Relaxed structures from a DFT study of the aqueous equilibrium [Fe(C3H2O4)(H2O)4]⁺ ⇌ [Fe(C3H2O4)(OH)(H2O)3] + H⁺; ligand, in any protonation state: malonate

They can include metastable forms and fragments. Learned potentials proposed many of the starting structures.

A dissolved species (3 C, 1 Fe, 10 H and 8 O atoms, charge +1, sextet), relaxed in B3LYP-D4 in a continuum of water:
22
pbc="F F F"
Fe 0.172 0.026 -0.616
O -1.484 0.203 0.331
C -1.728 0.239 1.616
O -2.826 0.57 2.054
C -0.611 -0.195 2.552
C 0.786 0.33 2.249
O 1.173 0.331 1.002
O 1.527 0.698 3.157
H -0.548 -1.296 2.467
H -0.88 0.05 3.585
O 2 -0.189 -1.632
O -0.753 -0.319 -2.488
O 0.183 -2.061 -0.415
O 0.143 2.033 -1.223
H 2.79 0.214 -1.233
H 2.019 0.034 -2.578
H -1.311 -1.11 -2.574
H -1.265 0.42 -2.858
H -0.675 -2.47 -0.209
H 0.566 -2.577 -1.145
H -0.286 2.647 -0.602
H 1.008 2.423 -1.44

A dissolved species (3 C, 1 Fe, 12 H and 9 O atoms, charge +1, sextet), relaxed in B3LYP-D4 in a continuum of water:
25
pbc="F F F"
Fe -1.3 0.279 -0.086
O 2.294 0.085 1.683
C 3.111 0.351 0.815
O 4.334 0.782 1.098
C 2.886 0.228 -0.675
C 1.498 -0.295 -0.99
O 0.537 0.532 -0.752
O 1.336 -1.451 -1.411
H 3.66 -0.433 -1.089
H 3.022 1.228 -1.118
O -1.647 2.019 0.416
O -0.418 -0.414 1.721
O -3.145 -0.407 0.742
O -1.22 -1.76 -0.773
O -2.175 0.537 -2.008
H 4.45 0.845 2.067
H -2.551 2.314 0.608
H -0.789 -0.015 2.525
H 0.556 -0.244 1.746
H -3.835 0.271 0.839
H -3.571 -1.162 0.303
H -1.332 -2.424 -0.073
H -0.285 -1.861 -1.107
H -2.832 1.249 -2.082
H -2.584 -0.255 -2.397

A dissolved species (3 C, 1 Fe, 10 H and 8 O atoms, charge +1, sextet), relaxed in B3LYP-D4 in a continuum of water:
22
pbc="F F F"
Fe 0.063 0.167 0.58
O -0.973 0.918 -0.85
C -1.25 0.433 -2.032
O -2.094 0.948 -2.76
C -0.446 -0.771 -2.501
C -0.225 -1.893 -1.495
O 0.078 -1.554 -0.27
O -0.291 -3.068 -1.843
H 0.559 -0.388 -2.757
H -0.894 -1.18 -3.412
O -0.034 1.959 1.693
O -1.603 -0.369 1.734
O 1.37 -0.532 2.089
O 1.843 0.82 -0.331
H 0.806 2.319 2.026
H -0.488 2.698 1.253
H -1.625 -0.043 2.65
H -1.793 -1.322 1.776
H 1.491 -1.497 2.119
H 1.174 -0.255 3
H 1.751 1.578 -0.933
H 2.581 1.031 0.266

A dissolved species (3 C, 1 Fe, 12 H and 9 O atoms, charge +1, sextet), relaxed in B3LYP-D4 in a continuum of water:
25
pbc="F F F"
Fe -0.946 -0.878 0.337
O 0.569 2.787 -0.012
C 1.744 2.694 0.311
O 2.446 3.734 0.743
C 2.575 1.432 0.259
C 1.764 0.244 -0.22
O 0.88 -0.185 0.616
O 1.942 -0.233 -1.351
H 3.434 1.615 -0.403
H 2.962 1.242 1.272
O -1.618 -0.471 2.005
O -2.833 -1.55 -0.4
O -0.322 -1.594 -1.597
O -0.401 -2.856 0.892
O -1.42 0.977 -0.586
H 1.887 4.535 0.753
H -2.494 -0.782 2.281
H -3.526 -1.658 0.274
H -2.826 -2.378 -0.91
H -0.86 -1.298 -2.349
H 0.581 -1.187 -1.716
H -0.385 -3.505 0.169
H -0.931 -3.254 1.604
H -0.715 1.651 -0.419
H -1.51 0.921 -1.552

A dissolved species (3 C, 1 Fe, 10 H and 8 O atoms, charge +1, sextet), relaxed in B3LYP-D4 in a continuum of water:
22
pbc="F F F"
Fe 0.174 0.398 0.471
O 1.113 -0.708 -0.782
C 0.669 -1.413 -1.79
O 1.43 -1.906 -2.618
C -0.832 -1.645 -1.872
C -1.728 -0.441 -1.612
O -1.421 0.332 -0.607
O -2.723 -0.24 -2.305
H -1.074 -2.382 -1.084
H -1.084 -2.089 -2.841
O -0.871 1.588 1.853
O 1.829 0.584 1.776
O 0.937 2.151 -0.388
O -0.374 -1.24 1.661
H -1.663 2.053 1.533
H -0.36 2.231 2.373
H 2.624 1.009 1.411
H 2.131 -0.228 2.219
H 0.431 2.964 -0.217
H 1.071 2.109 -1.351
H 0.168 -2.04 1.55
H -0.446 -1.086 2.619

A dissolved species (3 C, 1 Fe, 12 H and 9 O atoms, charge +1, sextet), relaxed in B3LYP-D4 in a continuum of water:
25
pbc="F F F"
Fe 0.851 0.501 0.902
O -1.803 -2.157 -0.427
C -2.674 -1.508 -0.985
O -3.904 -1.975 -1.159
C -2.506 -0.123 -1.566
C -1.1 0.405 -1.356
O -0.304 0.488 -2.304
O -0.811 0.715 -0.138
H -2.755 -0.166 -2.636
H -3.237 0.539 -1.075
O 0.09 0.484 2.581
O 2.806 0.081 1.652
O 1.217 2.594 0.95
O 0.709 -1.589 0.538
O 1.962 0.667 -0.936
H -3.978 -2.874 -0.783
H 0.641 0.457 3.38
H 3.542 0.561 1.236
H 2.913 0.207 2.61
H 1.382 2.972 1.83
H 1.938 2.908 0.378
H -0.176 -1.832 0.166
H 1.366 -1.927 -0.093
H 2.576 -0.061 -1.126
H 1.255 0.631 -1.64

A dissolved species (3 C, 1 Fe, 10 H and 8 O atoms, charge +1, sextet), relaxed in B3LYP-D4 in a continuum of water:
22
pbc="F F F"
Fe -0.923 -0.49 0.225
O 2.046 0.015 3.03
C 1.423 0.175 1.981
O 0.278 -0.383 1.753
C 1.99 1.12 0.921
C 1.764 0.733 -0.509
O 0.743 0.192 -0.942
O 2.756 1.05 -1.309
H 3.056 1.296 1.102
H 1.467 2.086 1.055
O -2.425 -1.147 1.06
O -1.869 -0.321 -1.679
O -0.183 -2.403 -0.329
O -1.36 1.597 0.416
H 2.541 0.814 -2.234
H -3.246 -1.297 0.565
H -2.643 -0.897 -1.8
H -1.306 -0.461 -2.46
H -0.86 -3.057 -0.573
H 0.477 -2.419 -1.043
H -1.964 1.807 1.148
H -1.763 1.99 -0.377

A dissolved species (3 C, 1 Fe, 10 H and 8 O atoms, charge +1, sextet), relaxed in B3LYP-D4 in a continuum of water:
22
pbc="F F F"
Fe 0.104 -0.561 -0.039
O -1.186 0.543 -0.918
C -1.228 1.841 -1.073
O -2.008 2.372 -1.858
C -0.305 2.677 -0.201
C 1.134 2.198 -0.059
O 1.332 0.92 0.113
O 2.063 3.003 -0.067
H -0.313 3.716 -0.547
H -0.736 2.654 0.817
O 0.912 -1.248 -1.841
O -1.11 -2.291 -0.13
O -0.793 -0.228 1.828
O 1.558 -1.717 0.952
H 0.293 -1.367 -2.583
H 1.447 -2.059 -1.796
H -1.472 -2.635 0.704
H -0.765 -3.058 -0.619
H -1.758 -0.105 1.823
H -0.602 -0.88 2.524
H 2.166 -1.255 1.554
H 1.269 -2.522 1.412

A dissolved species with 12 outer waters (3 C, 1 Fe, 34 H and 20 O atoms, charge +1, sextet), relaxed in B3LYP-D4 in a continuum of water:
58
pbc="F F F"
Fe -0.283 -0.298 -0.198
O -1.38 0.302 -1.713
C -1.527 -0.176 -2.9
O -2.305 0.337 -3.719
C -0.683 -1.372 -3.318
C -0.403 -2.43 -2.264
O -0.123 -2.048 -1.066
O -0.406 -3.632 -2.576
H 0.302 -0.959 -3.604
H -1.119 -1.838 -4.209
O -0.547 1.555 0.714
O -1.979 -0.996 0.805
O 0.887 -0.953 1.341
O 1.413 0.411 -1.136
H 0.292 1.849 1.185
H -0.816 2.283 0.074
H -2.175 -0.493 1.631
H -1.92 -1.965 1.051
H 1.17 -1.909 1.369
H 0.724 -0.636 2.268
H 1.278 1.256 -1.66
H 2.204 0.549 -0.546
O 0.942 2.621 -2.511
H 1.653 3.277 -2.463
H 0.185 3.014 -2.003
O -3.239 2.762 -2.762
H -2.96 1.876 -3.104
H -4.091 2.605 -2.328
O 0.42 0.146 3.739
H 0.545 -0.32 4.579
H -0.539 0.361 3.673
O 4.115 -1.99 0.772
H 4.556 -2.314 -0.028
H 3.324 -2.564 0.878
O -1.856 -3.586 1.421
H -1.21 -4.089 0.869
H -1.551 -3.708 2.333
O -1.208 3.406 -1.047
H -1.296 4.342 -0.747
H -1.993 3.206 -1.619
O 3.493 0.653 0.537
H 3.747 -0.301 0.652
H 4.287 1.101 0.208
O 1.791 -3.456 1.309
H 1.844 -3.895 2.172
H 1.207 -4.031 0.752
O -2.091 0.795 2.865
H -2.843 1.288 3.223
H -1.693 1.356 2.162
O 1.652 2.09 2.095
H 2.353 1.592 1.618
H 1.391 1.502 2.834
O -1.433 6.008 -0.181
H -0.846 6.616 -0.658
H -1.179 6.107 0.751
O 0.004 -4.9 -0.173
H 0.03 -5.865 -0.255
H -0.117 -4.539 -1.089

A dissolved species with 12 outer waters (3 C, 1 Fe, 36 H and 21 O atoms, charge +1, sextet), relaxed in B3LYP-D4 in a continuum of water:
61
pbc="F F F"
Fe 0.488 -1.213 -0.044
O 2.143 2.389 0.246
C 3.189 2.111 0.838
O 3.653 2.804 1.842
C 4.069 0.951 0.424
C 3.269 -0.097 -0.33
O 2.348 -0.671 0.367
O 3.486 -0.34 -1.527
H 4.874 1.353 -0.21
H 4.526 0.505 1.319
O -0.087 -1.058 1.763
O -1.399 -1.6 -0.689
O 1.106 -1.424 -2.127
O 0.97 -3.239 0.085
O 0.082 0.818 -0.545
H 3.029 3.569 2.127
H -1.013 -0.785 1.867
H -2.171 -1.146 -0.254
H -1.704 -2.178 -1.439
H 0.61 -0.764 -2.68
H 2.051 -1.116 -2.113
H 0.751 -3.769 -0.718
H 0.56 -3.659 0.886
H 0.863 1.397 -0.372
H -0.145 0.903 -1.509
O -0.644 2.477 3.485
H -0.235 3.333 3.286
H 0.109 1.832 3.49
O -2.089 -3.175 -2.74
H -2.769 -3.841 -2.559
H -1.228 -3.659 -2.777
O 1.325 0.601 3.348
H 1.497 0.14 4.182
H 0.847 -0.059 2.777
O -0.414 0.545 -3.165
H -1.301 0.162 -3.429
H -0.143 1.146 -3.874
O 0.234 4.362 0.747
H -0.595 3.891 0.933
H 0.865 3.653 0.497
O 2.134 4.729 2.67
H 1.836 4.533 3.572
H 1.32 4.697 2.107
O -1.897 1.963 1.074
H -1.491 2.085 1.967
H -1.174 1.606 0.514
O -2.73 -0.623 -3.775
H -2.543 -1.55 -3.517
H -3.404 -0.31 -3.124
O -3.343 -0.226 0.499
H -2.889 0.593 0.844
H -3.812 -0.62 1.25
O -0.055 -3.717 2.521
H -0.96 -4.06 2.586
H -0.155 -2.737 2.448
O -4.542 0.323 -1.93
H -4.201 0.118 -1.028
H -5.414 -0.097 -1.973
O 0.469 -4.053 -2.48
H 1.005 -4.653 -3.021
H 0.838 -3.149 -2.611

A dissolved species (3 C, 1 Fe, 9 H and 8 O atoms, sextet), relaxed in B3LYP-D4 in a continuum of water:
21
pbc="F F F"
Fe 0.357 -0.158 0.462
O 0.129 -0.487 -1.489
C -0.406 0.291 -2.371
O -0.536 -0.04 -3.556
C -0.85 1.681 -1.923
C -1.617 1.761 -0.608
O -1.137 1.116 0.409
O -2.637 2.452 -0.527
H -1.431 2.158 -2.719
H 0.076 2.268 -1.777
O 1.768 1.063 0.482
O 0.375 -0.244 2.61
O -1.179 -1.714 0.769
O 1.622 -1.908 0.467
H 2.667 0.707 0.555
H 0.078 -1.062 3.041
H 1.224 -0.012 3.023
H -0.895 -2.495 1.273
H -1.981 -1.395 1.213
H 1.991 -2.125 -0.406
H 2.382 -1.858 1.07

A dissolved species (3 C, 1 Fe, 7 H and 7 O atoms, sextet), relaxed in B3LYP-D4 in a continuum of water:
18
pbc="F F F"
Fe 0.175 -0.011 -0.798
O 0.981 1.031 0.639
C 0.843 0.911 1.926
O 1.36 1.702 2.716
C 0.05 -0.283 2.442
C -1.249 -0.606 1.716
O -1.232 -0.595 0.414
O -2.261 -0.903 2.352
H -0.145 -0.162 3.513
H 0.704 -1.166 2.312
O 1.437 -1.295 -1.149
O 0.458 1.694 -1.975
O -1.258 -0.421 -2.307
H 1.195 -2.023 -1.745
H 1.229 2.243 -1.753
H 0.459 1.595 -2.943
H -0.932 -0.507 -3.219
H -1.813 -1.203 -2.142

A dissolved species (3 C, 1 Fe, 11 H and 9 O atoms, sextet), relaxed in B3LYP-D4 in a continuum of water:
24
pbc="F F F"
Fe 1.004 -1.026 1.228
O -1.29 0.983 -3.772
C -1.089 2.095 -3.087
O -1.29 3.189 -3.592
C -0.616 1.966 -1.649
C -0.258 0.585 -1.121
O 0.258 0.545 0.031
O -0.498 -0.433 -1.83
H 0.243 2.64 -1.507
H -1.417 2.371 -1.006
O 2.747 -0.857 0.552
O -1.167 -1.035 1.83
O 1.315 -2.331 2.537
O 1.183 0.614 2.657
O 0.331 -2.394 -0.281
H -1.045 0.203 -3.175
H 2.873 -0.193 -0.143
H -1.621 -0.216 1.57
H -1.308 -1.114 2.787
H 0.565 -2.664 3.053
H 0.799 0.412 3.526
H 0.729 1.417 2.352
H -0.052 -1.806 -0.991
H -0.4 -2.952 0.03

A dissolved species (3 C, 1 Fe, 7 H and 7 O atoms, sextet), relaxed in B3LYP-D4 in a continuum of water:
18
pbc="F F F"
Fe -0.249 0.752 -0.436
O 1.02 0.283 0.962
C 1.422 -0.891 1.352
O 2.152 -1.038 2.333
C 0.996 -2.095 0.523
C -0.465 -2.144 0.095
O -0.997 -1.045 -0.353
O -1.093 -3.203 0.145
H 1.588 -2.054 -0.411
H 1.259 -3.019 1.049
O 0.509 0.874 -2.104
O 0.094 2.75 0.197
O -2.228 1.424 -0.48
H 0.525 0.075 -2.655
H -0.155 3.455 -0.425
H 1.008 2.941 0.469
H -2.907 0.744 -0.325
H -2.479 2.193 0.061

A dissolved species (3 C, 1 Fe, 11 H and 9 O atoms, sextet), relaxed in B3LYP-D4 in a continuum of water:
24
pbc="F F F"
Fe 1.095 0.343 -0.116
O -0.58 0.513 0.897
C -1.814 0.363 0.533
O -2.247 0.73 -0.575
C -2.702 -0.356 1.516
C -2.543 -1.892 1.433
O -1.658 -2.381 0.665
O -3.319 -2.57 2.142
H -2.449 -0.054 2.544
H -3.756 -0.111 1.33
O 0.021 0.927 -1.891
O 1.474 2.449 -0.069
O 2.252 0.036 1.294
O 2.67 0.053 -1.546
O 0.511 -1.625 -0.536
H 3.562 0.261 -1.22
H 3.209 0.15 1.182
H 2.345 2.699 0.283
H -0.344 -1.891 -0.055
H -0.931 0.937 -1.58
H 0.065 0.278 -2.611
H 2.579 0.525 -2.391
H 1.383 2.908 -0.921
H 1.177 -2.293 -0.308

A dissolved species (3 C, 1 Fe, 7 H and 7 O atoms, sextet), relaxed in B3LYP-D4 in a continuum of water:
18
pbc="F F F"
Fe -0.066 -0.675 -0.496
O -0.908 -0.256 1.215
C -0.575 0.622 2.113
O -1.258 0.822 3.119
C 0.731 1.381 1.911
C 1.018 1.88 0.502
O 0.818 1.054 -0.485
O 1.461 3.015 0.32
H 0.787 2.215 2.617
H 1.54 0.669 2.158
O 0.365 -0.639 -2.578
O 0.958 -2.142 -0.091
O -1.997 -1.16 -1.124
H 0.002 -1.353 -3.129
H -2.612 -1.459 -0.432
H 1.67 -2.391 -0.703
H 0.163 0.191 -3.044
H -2.096 -1.774 -1.872

A dissolved species (3 C, 1 Fe, 9 H and 8 O atoms, sextet), relaxed in B3LYP-D4 in a continuum of water:
21
pbc="F F F"
Fe -0.293 0.404 0.35
O -0.28 -1.558 0.433
C 0.628 -2.384 0.015
O 0.465 -3.608 0.034
C 1.949 -1.797 -0.468
C 1.858 -0.612 -1.426
O 2.589 -0.572 -2.423
O 1.03 0.337 -1.135
H 2.562 -2.586 -0.915
H 2.471 -1.425 0.432
O 0.794 0.759 1.823
O -0.578 2.479 -0.178
O -2.05 0.563 1.58
O -1.842 0.183 -1.211
H 0.927 1.688 2.068
H -0.702 3.08 0.576
H 0.154 2.856 -0.695
H -2.882 0.841 1.161
H -1.949 1.113 2.374
H -2.512 0.885 -1.247
H -2.339 -0.649 -1.148

A dissolved species (3 C, 1 Fe, 7 H and 7 O atoms, sextet), relaxed in B3LYP-D4 in a continuum of water:
18
pbc="F F F"
Fe 0.192 -0.004 -0.803
O 1.008 0.995 0.658
C 0.851 0.864 1.942
O 1.373 1.636 2.748
C 0.027 -0.319 2.435
C -1.268 -0.608 1.688
O -1.235 -0.583 0.387
O -2.294 -0.891 2.307
H -0.181 -0.206 3.504
H 0.664 -1.213 2.304
O 1.443 -1.292 -1.179
O 0.478 1.731 -1.931
O -1.233 -0.383 -2.33
H 1.189 -2.019 -1.77
H 1.243 2.28 -1.688
H 0.481 1.664 -2.902
H -1.844 -1.116 -2.142
H -0.894 -0.535 -3.229

A dissolved species (3 C, 1 Fe, 9 H and 8 O atoms, sextet), relaxed in B3LYP-D4 in a continuum of water:
21
pbc="F F F"
Fe -0.533 0.051 0.687
O -1.355 -0.787 -0.882
C -0.888 -0.984 -2.076
O -1.475 -1.691 -2.901
C 0.402 -0.273 -2.463
C 1.545 -0.327 -1.452
O 1.268 -0.104 -0.212
O 2.698 -0.543 -1.85
H 0.144 0.795 -2.58
H 0.749 -0.644 -3.433
O -0.669 2.017 -0.173
O 0.675 0.954 2.256
O -0.098 -1.872 1.547
O -2.075 0.273 1.704
H 0.181 2.38 -0.473
H -1.052 2.687 0.417
H 0.435 0.692 3.161
H 1.623 0.759 2.167
H 0.841 -2.121 1.521
H -0.377 -1.982 2.471
H -2.037 0.721 2.563

A dissolved species (3 C, 1 Fe, 9 H and 8 O atoms, sextet), relaxed in B3LYP-D4 in a continuum of water:
21
pbc="F F F"
Fe -0.313 0.227 0.796
O 0.523 1.604 -0.342
C 1.089 1.509 -1.505
O 1.415 2.505 -2.159
C 1.391 0.115 -2.04
C 0.274 -0.919 -1.924
O -0.366 -0.99 -0.806
O 0.042 -1.673 -2.878
H 1.724 0.186 -3.081
H 2.234 -0.272 -1.439
O -1.227 -1.447 1.812
O -2.279 0.851 0.193
O 1.583 -0.657 1.282
O -0.372 1.203 2.385
H -2.731 0.227 -0.4
H -0.016 2.105 2.374
H -1.87 -1.209 2.501
H 1.756 -1.512 0.853
H 1.725 -0.802 2.232
H -1.684 -2.073 1.227
H -2.9 1.024 0.92

A dissolved species with 12 outer waters (3 C, 1 Fe, 33 H and 20 O atoms, sextet), relaxed in B3LYP-D4 in a continuum of water:
57
pbc="F F F"
Fe 0.056 -0.104 -0.697
O -0.21 -0.217 -2.682
C -0.669 0.653 -3.504
O -0.499 0.56 -4.734
C -1.414 1.867 -2.961
C -2.149 1.695 -1.645
O -1.506 1.162 -0.659
O -3.313 2.109 -1.525
H -2.096 2.249 -3.729
H -0.64 2.637 -2.787
O 1.502 1.164 -0.77
O 0.19 0.035 1.365
O -1.363 -1.641 -0.414
O 1.413 -1.701 -0.959
H 2.1 0.982 -1.518
H -0.363 -0.448 2.033
H 1.101 0.177 1.711
H -1.027 -2.536 -0.131
H -2.136 -1.426 0.167
H 2.102 -1.368 -1.593
H 1.894 -1.932 -0.112
O 2.668 -2.214 1.354
H 1.946 -2.526 1.945
H 2.836 -1.285 1.614
O 2.851 0.592 1.552
H 2.538 0.848 0.648
H 2.932 1.448 2.033
O -3.42 -1.042 1.274
H -3.779 -0.116 1.174
H -4.189 -1.632 1.279
O 3.035 -0.459 -2.73
H 3.98 -0.656 -2.807
H 2.66 -0.583 -3.64
O -4.286 1.506 0.991
H -3.665 2.006 1.551
H -3.99 1.733 0.074
O -0.493 -4.06 0.373
H 0.252 -4.325 -0.188
H -0.091 -3.858 1.253
O -1.415 -1.252 3.071
H -1.615 -0.797 3.903
H -2.242 -1.213 2.523
O 0.98 3.515 0.535
H 1.178 2.703 0.004
H 0.106 3.333 0.94
O 1.879 -0.754 -5.199
H 0.982 -0.355 -5.077
H 1.713 -1.69 -5.384
O 0.488 -3.203 2.783
H -0.218 -2.55 3.006
H 0.559 -3.797 3.544
O 2.793 3.179 2.558
H 2.11 3.375 1.865
H 2.329 3.274 3.403
O -1.554 2.701 1.648
H -1.58 2.084 0.884
H -1.253 2.152 2.387
